Relaxed structures from a DFT study of an O vacancy near the interface of amorphous HfO2 on amorphous InGaZnO4

They can include metastable forms and reference structures, such as a clean host or a free molecule. Learned potentials proposed many of the starting structures, and made any amorphous part.

A reaction's end (Ga20H2Hf40In20O159Zn20, charge +2), relaxed in r2SCAN:
261
Lattice="11 0 0 0 11 0 0 0 26.3517" pbc="T T T"
O 7.888 1.043 0.048
O 6.068 8.403 0.073
In 1.723 9.339 0.221
O 4.372 5.718 0.439
O 5.191 0.094 0.471
Ga 0.864 4.352 0.716
O 3.441 8.291 0.673
In 9.539 2.158 0.904
O 10.377 5.609 0.869
Zn 5.253 2.027 1.006
O 0.219 7.982 1.117
O 7.634 9.778 1.523
Zn 7.008 7.528 1.566
O 7.195 5.446 1.682
In 4.854 9.585 1.831
In 1.905 1.06 1.925
In 9.71 9.586 1.862
O 0.766 10.31 1.857
O 0.766 2.856 1.983
O 1.851 5.387 1.976
Zn 7.282 0.594 2.082
O 3.683 2.175 2.209
Ga 9.008 5.52 2.233
In 3.642 6.634 2.194
O 8.804 7.471 2.306
O 6.638 2.421 2.382
Ga 0.666 6.793 2.471
O 9.273 0.844 2.642
O 9.236 3.669 2.64
O 5.386 7.758 2.754
O 3.224 10.47 2.844
Zn 2.966 3.809 2.863
Zn 6.21 4.22 2.873
O 2.002 7.836 3.152
O 5.868 10.86 3.424
O 4.542 4.922 3.462
O 10.479 5.942 3.634
Ga 1.642 9.633 3.578
Zn 4.262 0.962 3.723
In 0.124 3.86 3.786
Zn 8.163 2.471 3.866
O 10.365 9.302 3.933
O 1.243 0.644 4.104
O 7.721 5.965 4.53
In 9.155 7.612 4.509
In 10.213 0.385 4.595
O 2.025 4.02 4.563
In 5.854 7.15 4.693
Ga 6.853 10.371 4.867
O 3.748 6.889 4.976
O 7.311 8.641 5.012
O 6.806 3.272 5.084
O 8.194 0.672 5.234
O 10.187 2.644 5.173
O 3.783 1.735 5.417
O 2.12 9.481 5.447
In 3.684 4.853 5.497
Ga 7.31 4.819 5.923
In 2.057 0.64 6.089
Zn 5.47 2.173 6.088
Ga 3.069 8.076 6.153
O 5.701 5.654 6.337
O 6.032 0.094 6.379
O 9.953 7.54 6.468
O 10.987 10.756 6.51
Zn 0.429 8.833 6.721
O 4.775 8.55 6.826
Ga 10.635 3.055 6.909
Ga 7.775 0.973 7.085
O 0.14 4.767 7.32
O 8.38 4.908 7.432
O 1.854 7.5 7.401
O 3.3 4.555 7.504
Ga 9.833 6.077 7.52
O 0.993 1.933 7.595
Ga 4.917 10.222 7.557
O 6.508 2.236 7.749
Zn 5.648 7.041 7.699
O 9.229 2.156 7.777
O 3.193 10.84 7.772
Zn 1.761 5.67 8.003
O 8.516 10.596 8.072
In 10.448 0.406 8.469
O 7.215 7.336 8.818
O 0.716 9.599 8.863
In 7.867 3.411 8.988
Zn 2.015 2.367 9.098
Ga 4.23 4.577 9.127
O 5.771 10.527 9.152
O 4.609 6.535 9.255
O 10.411 6.627 9.257
In 7.65 9.242 9.294
Ga 2.473 10.102 9.318
Zn 5.523 1.568 9.426
O 3.864 2.748 9.526
O 6.077 4.409 9.731
O 2.516 5.526 9.982
Ga 0.081 8.268 9.969
O 3.777 9.087 10.153
O 2.074 0.568 10.328
O 7.29 1.926 10.396
O 9.26 3.981 10.445
O 10.066 0.862 10.494
In 6.418 6.316 10.473
Ga 3.332 7.263 10.485
O 9.44 8.862 10.539
Ga 9.744 5.705 10.713
O 1.257 2.978 10.866
O 1.555 7.892 11.044
Ga 5.115 10.148 11.154
O 6.959 9.601 11.3
In 8.277 0.369 11.416
O 5.011 1.025 11.378
Ga 1.83 4.649 11.473
Zn 0.609 0.315 11.594
In 3.19 1.956 11.587
O 8.231 6.376 11.612
O 0.144 5.325 11.85
O 4.816 6.795 11.91
Zn 6.351 2.6 11.985
In 10.361 3.128 12.058
O 3.482 4.021 12.078
In 8.869 8.304 12.513
O 0.332 9.771 12.64
O 4.545 9.6 12.839
Ga 4.564 5.21 12.856
O 6.181 4.25 13.001
Ga 1.176 8.175 12.951
H 8.802 10.096 12.973
O 7.386 1.298 13.063
O 10.694 1.413 13.145
O 2.566 0.966 13.309
Zn 7.869 5.348 13.421
O 2.146 6.541 13.391
O 10.509 7.346 13.397
O 1.169 3.727 13.552
Zn 5.537 8.2 13.583
O 9.531 4.354 13.779
O 7.353 7.498 13.862
Zn 10.224 10.613 13.983
Hf 0.313 5.549 14.094
Zn 3.321 10.301 14.126
Hf 1.318 1.98 14.507
O 4.357 5.476 14.676
O 1.972 8.742 14.665
H 7.536 7.538 14.831
Hf 7.112 0.984 14.96
O 5.403 2.234 15.25
Hf 3.061 7.08 15.29
O 8.732 10.823 15.328
O 7.416 5.05 15.377
O 4.82 8.109 15.394
O 0.468 0.178 15.498
Hf 5.675 4.199 15.47
O 8.246 2.351 15.844
O 1.685 5.596 15.804
O 10.219 5.909 15.807
O 5.791 10.737 15.817
O 2.7 2.48 15.932
O 10.926 2.691 15.923
O 3.099 10.69 16.026
Hf 9.185 4.207 16.129
Hf 9.815 1.077 16.551
Hf 4.315 1.143 16.678
Hf 1.309 9.661 16.68
O 7.533 7.781 16.811
Hf 5.942 9.037 17.001
O 2.401 7.813 17.131
O 10.765 8.195 17.064
O 5.439 4.399 17.38
Hf 0.564 6.351 17.397
Hf 1.674 3.275 17.547
O 10.839 4.293 17.642
O 10.207 10.537 17.8
O 8.277 4.636 17.866
O 5.827 1.514 18.029
O 5.132 7.489 18.071
Hf 8.992 8.675 18.105
Hf 6.739 6.09 18.241
O 9.251 1.914 18.314
O 3.405 2.26 18.33
O 7.432 10.007 18.253
O 2.045 10.258 18.378
O 2.067 5.104 18.542
O 4.796 10.087 18.46
O 0.916 1.907 18.722
Hf 3.476 8.507 19.058
Hf 5.2 3.227 19.199
O 8.1 7.191 19.248
Hf 9.757 3.72 19.284
O 10.557 6.156 19.277
Hf 6.246 0.244 19.69
Hf 9.826 0.401 19.674
O 1.635 7.758 19.7
Hf 2.528 0.799 19.761
O 5.802 5.291 19.77
O 9.973 9.048 19.899
O 6.814 2.52 20.195
O 4.543 1.269 20.392
Hf 1.348 5.76 20.355
O 8.56 4.754 20.468
O 2.969 9.916 20.623
O 8.115 0.033 20.654
O 0.568 0.167 20.695
O 0.341 4.052 20.696
O 4.224 7.607 20.694
O 9.688 2.17 20.782
O 4.129 3.825 20.808
Hf 9.241 6.621 20.93
Hf 0.758 9.093 21.068
O 2.251 2.031 21.393
O 5.972 9.939 21.422
Hf 4.635 5.721 21.622
O 0.125 7.028 21.739
Hf 7.513 3.574 21.783
Hf 0.366 2.284 21.91
O 7.931 7.818 21.854
O 2.503 5.905 21.977
Hf 4.114 2.337 22.343
O 6.484 5.222 22.307
Hf 4.171 9.22 22.282
Hf 7.894 9.776 22.329
O 10.076 9.571 22.522
O 2.075 8.666 22.603
O 4.01 0.225 22.843
O 8.924 5.577 22.821
O 6.15 2.434 22.889
O 5.08 7.398 23.107
O 4.136 4.296 23.224
O 8.712 2.895 23.27
O 0.594 0.839 23.456
O 0.41 3.434 23.538
Hf 1.522 6.942 23.459
Hf 7.234 6.738 23.568
O 8.503 0.133 23.941
O 7.258 8.79 24.064
O 3.259 2.125 24.305
Hf 9.675 4.427 24.372
Hf 10.376 10.431 24.356
O 3.945 9.271 24.516
O 6.111 0.315 24.567
Hf 7.309 1.993 24.588
O 0.073 6.029 24.591
O 2.941 6.336 24.702
Hf 4.118 0.248 24.878
O 5.888 5.849 24.893
O 0.598 8.637 24.873
Hf 1.196 2.058 25.021
Hf 3.991 4.346 25.192
O 8.493 6.357 25.226
Hf 4.569 7.42 25.328
O 8.225 3.61 25.625
O 5.564 3.071 25.742
Hf 7.262 10.024 25.772
O 10.783 0.788 25.914
O 10.732 3.332 25.931
Hf 10.152 7.293 25.864
O 9.286 9.26 25.878
O 2.25 3.693 26.015
O 2.378 0.407 26.121
Zn 6.833 4.827 26.248

A reaction's end (Ga20H2Hf40In20O159Zn20, charge +2), relaxed in r2SCAN:
261
Lattice="11 0 0 0 11 0 0 0 26.3517" pbc="T T T"
O 7.891 1.042 0.048
O 6.078 8.402 0.067
In 1.736 9.341 0.221
O 4.384 5.718 0.437
O 5.202 0.092 0.467
Ga 0.878 4.36 0.717
O 3.453 8.293 0.672
In 9.536 2.168 0.898
O 10.383 5.608 0.863
Zn 5.266 2.025 1.003
O 0.234 7.982 1.116
O 7.634 9.779 1.525
Zn 7.018 7.525 1.554
O 7.204 5.444 1.679
In 4.871 9.588 1.83
In 9.719 9.597 1.848
In 1.914 1.066 1.922
O 0.778 10.314 1.851
O 0.792 2.869 1.989
O 1.861 5.401 1.973
Zn 7.29 0.591 2.091
O 3.697 2.177 2.204
Ga 9.018 5.52 2.228
In 3.652 6.64 2.188
O 8.815 7.472 2.289
O 6.651 2.422 2.379
Ga 0.679 6.803 2.477
O 9.285 0.842 2.627
O 9.248 3.669 2.639
O 5.399 7.759 2.744
O 3.237 10.473 2.833
Zn 2.975 3.811 2.853
Zn 6.214 4.22 2.866
O 2.013 7.845 3.16
O 5.874 10.861 3.432
O 4.55 4.93 3.457
O 10.487 5.946 3.629
Ga 1.659 9.644 3.574
Zn 4.268 0.963 3.719
In 0.135 3.866 3.787
Zn 8.17 2.475 3.865
O 10.37 9.306 3.919
O 1.258 0.639 4.1
O 7.73 5.968 4.513
In 9.156 7.624 4.488
In 10.22 0.388 4.576
O 2.039 4.024 4.553
In 5.868 7.15 4.679
Ga 6.848 10.372 4.883
O 3.769 6.909 4.974
O 7.314 8.643 5.013
O 6.811 3.275 5.082
O 8.192 0.675 5.222
O 10.199 2.626 5.154
O 3.789 1.723 5.418
O 2.146 9.495 5.449
In 3.685 4.873 5.488
Ga 7.314 4.828 5.908
In 2.074 0.631 6.094
Zn 5.467 2.183 6.088
Ga 3.09 8.088 6.158
O 5.709 5.663 6.329
O 6.039 0.09 6.406
O 9.96 7.553 6.443
O 10.993 10.749 6.482
Zn 0.448 8.829 6.689
Ga 10.645 3.033 6.892
O 4.773 8.577 6.853
Ga 7.776 0.994 7.071
O 0.168 4.75 7.226
O 8.395 4.935 7.408
O 1.853 7.484 7.366
O 3.295 4.544 7.486
Ga 9.878 6.064 7.452
O 0.997 1.912 7.601
Ga 4.929 10.236 7.605
O 6.504 2.251 7.742
Zn 5.641 7.047 7.696
O 9.227 2.157 7.751
O 3.208 10.869 7.824
Zn 1.759 5.664 7.994
O 8.509 10.618 8.064
In 10.46 0.383 8.429
O 7.168 7.376 8.837
O 0.747 9.577 8.818
In 7.871 3.455 8.951
Zn 2.004 2.337 9.117
Ga 4.233 4.59 9.098
O 4.586 6.534 9.225
O 10.53 6.556 9.185
O 5.787 10.549 9.213
In 7.666 9.26 9.29
Zn 5.489 1.624 9.43
Ga 2.486 10.083 9.354
O 3.84 2.763 9.536
O 6.071 4.431 9.68
Ga 0.105 8.221 9.885
O 2.495 5.552 9.974
O 3.809 9.09 10.196
O 9.413 3.85 10.322
O 2.025 0.493 10.41
O 10.087 0.803 10.445
O 7.227 2.045 10.384
O 9.451 8.787 10.425
In 6.409 6.313 10.488
Ga 3.353 7.263 10.51
Ga 9.822 5.592 10.606
O 1.28 2.935 10.882
O 1.534 7.983 11.067
Ga 5.175 10.19 11.191
In 8.271 0.532 11.304
O 7.12 9.745 11.348
O 5 1.065 11.411
Ga 1.856 4.62 11.433
O 8.306 6.238 11.419
Zn 0.537 0.216 11.646
In 3.141 1.917 11.632
O 0.17 5.251 11.827
O 4.74 6.755 11.851
Zn 6.315 2.665 12.008
In 10.37 3.132 12.105
O 3.461 3.99 12.127
In 8.881 8.191 12.353
O 10.838 9.644 12.617
Ga 4.535 5.223 12.868
Ga 1.062 8.149 12.935
O 4.665 9.641 12.883
O 7.427 1.326 13.021
O 6.159 4.28 13.047
O 10.64 1.351 13.116
O 2.46 0.86 13.305
O 10.487 7.207 13.321
O 2.12 6.516 13.374
Zn 7.859 5.537 13.484
O 7.351 7.473 13.497
O 1.119 3.646 13.589
Zn 5.693 8.266 13.662
O 9.483 4.375 13.783
Hf 0.324 5.496 14.092
Zn 3.353 10.256 14.136
Zn 10.143 10.613 14.071
O 1.907 8.777 14.546
Hf 1.274 1.91 14.553
O 4.343 5.508 14.693
Hf 7.025 1.034 14.91
H 9.547 8.229 15.018
H 8.953 8.675 15.095
O 5.325 2.245 15.247
Hf 3.032 7.105 15.232
O 8.646 10.871 15.258
O 7.395 5.084 15.418
O 4.777 8.16 15.384
O 0.395 0.162 15.526
Hf 5.664 4.219 15.465
O 1.698 5.607 15.8
O 10.232 5.907 15.808
O 5.771 10.752 15.818
O 8.137 2.372 15.861
O 10.813 2.66 15.881
O 2.64 2.439 15.958
O 3.05 10.677 16.024
Hf 9.157 4.223 16.111
Hf 9.711 1.092 16.555
Hf 4.298 1.107 16.707
Hf 1.266 9.67 16.721
O 7.484 7.757 16.936
Hf 5.913 9.027 17.004
O 2.367 7.849 17.077
O 10.749 8.188 17.142
O 5.44 4.41 17.384
Hf 0.568 6.347 17.396
Hf 1.69 3.28 17.582
O 10.858 4.28 17.619
O 10.149 10.548 17.792
O 8.296 4.657 17.879
O 5.822 1.528 18.031
O 5.088 7.505 18.081
Hf 6.758 6.103 18.227
Hf 8.959 8.673 18.154
O 9.235 1.936 18.323
O 3.405 2.263 18.347
O 7.399 10.021 18.269
O 4.744 10.131 18.416
O 1.991 10.279 18.401
O 2.082 5.111 18.547
O 0.906 1.929 18.759
Hf 3.469 8.517 19.06
Hf 5.206 3.246 19.196
Hf 9.783 3.74 19.283
O 10.562 6.12 19.289
O 8.106 7.178 19.302
Hf 6.256 0.27 19.693
Hf 9.837 0.417 19.678
O 1.632 7.761 19.688
Hf 2.533 0.81 19.786
O 5.799 5.305 19.77
O 9.975 9.075 19.916
O 6.81 2.514 20.198
O 4.543 1.271 20.402
Hf 1.363 5.765 20.363
O 8.572 4.742 20.479
O 2.973 9.924 20.623
O 8.126 0.05 20.659
O 0.57 0.18 20.717
O 0.362 4.058 20.713
O 4.224 7.624 20.697
O 9.69 2.187 20.786
O 4.131 3.831 20.807
Hf 9.252 6.602 20.955
Hf 0.758 9.102 21.074
O 2.257 2.038 21.409
O 5.983 9.943 21.416
Hf 4.654 5.727 21.614
O 0.14 7.035 21.741
Hf 7.525 3.563 21.783
Hf 0.369 2.289 21.917
O 7.953 7.82 21.87
O 2.519 5.916 21.98
Hf 4.125 2.345 22.345
O 6.501 5.222 22.305
Hf 4.182 9.222 22.28
Hf 7.905 9.779 22.331
O 10.09 9.574 22.531
O 2.083 8.674 22.603
O 4.015 0.227 22.843
O 8.937 5.578 22.834
O 6.159 2.432 22.891
O 5.096 7.401 23.104
O 4.151 4.301 23.221
O 8.72 2.899 23.28
O 0.604 0.844 23.465
O 0.417 3.438 23.546
Hf 1.533 6.95 23.462
Hf 7.243 6.741 23.572
O 8.513 0.136 23.942
O 7.267 8.797 24.066
O 3.273 2.132 24.308
Hf 9.688 4.428 24.384
Hf 10.385 10.437 24.362
O 3.954 9.271 24.514
O 6.119 0.317 24.564
Hf 7.315 1.995 24.592
O 0.082 6.035 24.592
O 2.951 6.338 24.703
Hf 4.126 0.249 24.875
O 5.895 5.846 24.891
O 0.608 8.642 24.876
Hf 1.207 2.061 25.027
Hf 4.004 4.348 25.189
O 8.499 6.36 25.233
Hf 4.578 7.421 25.327
O 8.242 3.605 25.642
O 5.578 3.072 25.74
Hf 7.266 10.027 25.772
O 10.79 0.794 25.921
O 10.748 3.334 25.937
Hf 10.16 7.296 25.869
O 9.295 9.266 25.886
O 2.262 3.699 26.016
O 2.387 0.411 26.118
Zn 6.844 4.828 26.245

A reaction's end (Ga20H2Hf40In20O159Zn20, charge +2), relaxed in r2SCAN:
261
Lattice="11 0 0 0 11 0 0 0 26.3517" pbc="T T T"
O 7.859 1.065 0.07
O 6.039 8.388 0.113
In 1.715 9.285 0.257
O 5.185 0.065 0.469
O 4.372 5.678 0.453
Ga 0.802 4.334 0.707
O 3.437 8.251 0.683
O 10.302 5.561 0.845
In 9.536 2.126 0.937
Zn 5.242 2.005 1.017
O 0.209 7.927 1.132
O 7.605 9.783 1.538
Zn 6.978 7.495 1.586
O 7.164 5.42 1.701
In 4.85 9.561 1.843
In 1.872 1.035 1.913
In 9.684 9.562 1.872
O 0.747 10.271 1.866
O 0.709 2.824 1.962
O 1.814 5.364 1.96
Zn 7.27 0.592 2.107
O 3.645 2.155 2.184
Ga 8.977 5.5 2.244
In 3.633 6.603 2.208
O 8.782 7.457 2.291
O 6.6 2.4 2.411
Ga 0.666 6.776 2.504
O 9.269 0.804 2.644
O 9.202 3.645 2.655
Zn 2.942 3.786 2.849
O 5.369 7.736 2.774
O 3.209 10.454 2.827
Zn 6.205 4.2 2.937
O 2.003 7.819 3.161
O 5.839 10.844 3.429
O 4.506 4.895 3.454
O 10.454 5.922 3.626
Ga 1.636 9.621 3.579
Zn 4.241 0.958 3.709
In 0.102 3.839 3.778
Zn 8.15 2.458 3.901
O 10.352 9.285 3.933
O 1.234 0.641 4.088
O 1.999 4.011 4.541
O 7.706 5.973 4.524
In 9.137 7.61 4.505
In 10.205 0.371 4.591
In 5.84 7.172 4.721
Ga 6.836 10.38 4.871
O 3.734 6.878 4.972
O 7.309 8.654 5.009
O 6.774 3.304 5.066
O 8.177 0.69 5.216
O 10.175 2.627 5.168
O 3.772 1.755 5.394
O 2.116 9.483 5.436
In 3.662 4.841 5.483
Ga 7.301 4.835 5.929
In 2.052 0.651 6.074
Zn 5.451 2.186 6.093
Ga 3.066 8.077 6.143
O 5.694 5.668 6.337
O 6.021 0.115 6.374
O 9.956 7.551 6.445
O 10.988 10.761 6.492
Zn 0.431 8.837 6.716
O 4.781 8.569 6.784
Ga 10.64 3.056 6.899
Ga 7.768 0.99 7.076
O 0.152 4.771 7.266
O 8.393 4.922 7.417
O 1.855 7.504 7.389
O 3.288 4.533 7.478
Ga 9.853 6.083 7.485
O 0.996 1.937 7.59
Ga 4.911 10.232 7.55
O 6.515 2.264 7.734
Zn 5.648 7.069 7.689
O 3.187 10.847 7.739
O 9.227 2.16 7.755
Zn 1.76 5.671 7.994
O 8.515 10.601 8.037
In 10.444 0.412 8.446
O 7.197 7.37 8.806
O 0.716 9.616 8.842
In 7.896 3.428 8.983
Zn 2.028 2.359 9.097
Ga 4.247 4.585 9.087
O 5.772 10.567 9.133
O 4.606 6.517 9.209
O 10.466 6.641 9.201
In 7.668 9.261 9.286
Ga 2.473 10.105 9.291
Zn 5.552 1.612 9.429
O 3.876 2.772 9.519
O 6.095 4.412 9.696
O 2.505 5.526 9.942
Ga 0.087 8.281 9.953
O 3.799 9.075 10.055
O 2.136 0.585 10.305
O 7.324 1.962 10.401
O 9.391 3.946 10.356
Ga 3.336 7.263 10.447
O 10.081 0.863 10.461
In 6.424 6.313 10.462
O 9.456 8.881 10.534
Ga 9.796 5.692 10.637
O 1.276 2.963 10.885
O 1.567 7.911 11.016
Ga 5.11 10.184 11.086
O 6.965 9.658 11.272
In 8.303 0.387 11.411
O 5.056 1.059 11.37
Ga 1.84 4.651 11.433
Zn 0.634 0.399 11.536
O 8.281 6.321 11.467
In 3.24 1.985 11.581
O 0.172 5.358 11.83
O 4.751 6.777 11.831
Zn 6.402 2.656 11.996
In 10.361 3.193 12.086
O 3.47 4.054 12.099
In 8.755 8.271 12.467
O 4.469 9.595 12.728
O 0.546 9.908 12.668
Ga 4.578 5.235 12.862
Ga 1.19 8.238 12.919
H 8.937 10.124 12.893
O 6.189 4.296 13.004
O 7.449 1.345 13.058
O 10.747 1.476 13.143
O 2.673 1.05 13.347
O 10.512 7.435 13.327
O 2.142 6.633 13.413
Zn 5.576 8.224 13.384
Zn 7.814 5.545 13.48
O 1.159 3.81 13.583
O 7.252 7.453 13.6
O 9.523 4.451 13.775
Zn 10.3 10.644 13.932
Hf 0.307 5.655 14.062
Zn 3.342 10.307 14.087
Hf 1.375 2.049 14.48
O 4.366 5.55 14.684
O 1.908 8.773 14.758
Hf 7.181 1.034 14.951
O 5.509 2.307 15.236
O 4.704 8.287 15.19
Hf 3.048 7.116 15.283
O 8.828 10.838 15.317
O 7.45 5.016 15.407
O 0.545 0.221 15.498
Hf 5.683 4.287 15.539
O 8.366 2.337 15.838
O 1.701 5.647 15.832
O 10.242 5.991 15.797
O 5.889 10.779 15.824
O 2.763 2.582 15.908
O 0.004 2.702 15.945
H 8.222 9.387 15.882
Hf 9.266 4.212 16.032
O 3.196 10.741 15.997
O 7.856 8.692 16.491
Hf 9.914 1.087 16.578
Hf 4.359 1.232 16.61
Hf 5.825 8.88 16.749
Hf 1.385 9.727 16.667
O 10.866 8.266 17.14
O 2.552 7.89 17.199
O 5.765 6.977 17.337
Hf 0.577 6.379 17.404
Hf 1.706 3.358 17.523
O 5.512 4.131 17.466
O 10.874 4.355 17.584
O 8.368 4.547 17.791
O 10.415 10.615 17.896
O 5.696 1.302 18.119
Hf 9.149 8.832 18.202
O 9.311 2.008 18.298
O 3.369 2.26 18.316
O 2.22 10.379 18.349
Hf 6.865 5.775 18.432
O 5.09 9.6 18.506
O 2.059 5.164 18.567
O 7.955 10.443 18.684
O 0.927 2.088 18.794
O 8.098 7.275 19.02
Hf 3.326 8.636 19.164
Hf 5.099 3.106 19.272
Hf 9.791 3.837 19.255
O 10.527 6.109 19.271
Hf 9.558 0.541 19.695
O 1.513 7.821 19.74
Hf 6.274 0.19 19.829
Hf 2.422 0.901 19.773
O 5.623 5.207 19.819
O 9.918 8.828 20.071
O 6.775 2.46 20.193
O 8.368 4.873 20.288
O 4.463 1.229 20.423
Hf 1.326 5.803 20.394
O 0.376 0.19 20.646
O 4.162 7.578 20.633
O 2.87 9.964 20.673
O 9.539 2.346 20.785
O 0.302 4.111 20.76
O 4.01 3.755 20.858
Hf 9.224 6.707 20.863
O 8.049 0.209 21.031
Hf 0.653 9.15 21.174
O 2.158 1.994 21.491
O 5.929 9.874 21.455
Hf 4.585 5.667 21.644
Hf 7.578 3.539 21.754
O 0.081 6.996 21.783
O 7.872 7.793 21.842
Hf 0.264 2.312 21.936
O 2.477 5.904 22.013
O 6.449 5.16 22.296
Hf 4.122 9.192 22.319
Hf 4.076 2.308 22.384
Hf 7.856 9.745 22.44
O 2.035 8.657 22.637
O 10.039 9.516 22.612
O 8.895 5.46 22.712
O 3.984 0.191 22.872
O 6.154 2.446 22.866
O 5.032 7.354 23.079
O 8.735 2.822 23.282
O 4.103 4.269 23.254
O 0.501 0.832 23.468
Hf 7.201 6.669 23.527
Hf 1.491 6.923 23.495
O 0.411 3.434 23.554
O 8.475 0.061 24.053
O 7.186 8.727 24.114
O 3.228 2.092 24.339
Hf 9.627 4.429 24.37
Hf 10.356 10.403 24.437
O 3.944 9.238 24.52
O 6.087 0.308 24.564
Hf 7.284 1.992 24.587
O 0.057 5.997 24.613
O 2.921 6.323 24.735
Hf 4.095 0.219 24.906
O 5.875 5.841 24.896
O 0.575 8.603 24.911
Hf 1.158 2.037 25.019
O 8.504 6.322 25.128
Hf 3.94 4.326 25.219
Hf 4.57 7.397 25.337
O 8.144 3.642 25.574
O 5.518 3.054 25.753
Hf 7.229 10.021 25.801
O 10.668 3.295 25.916
Hf 10.121 7.259 25.884
O 9.256 9.219 25.927
O 10.781 0.755 25.964
O 2.192 3.677 26.016
O 2.354 0.354 26.125
Zn 6.744 4.788 26.285
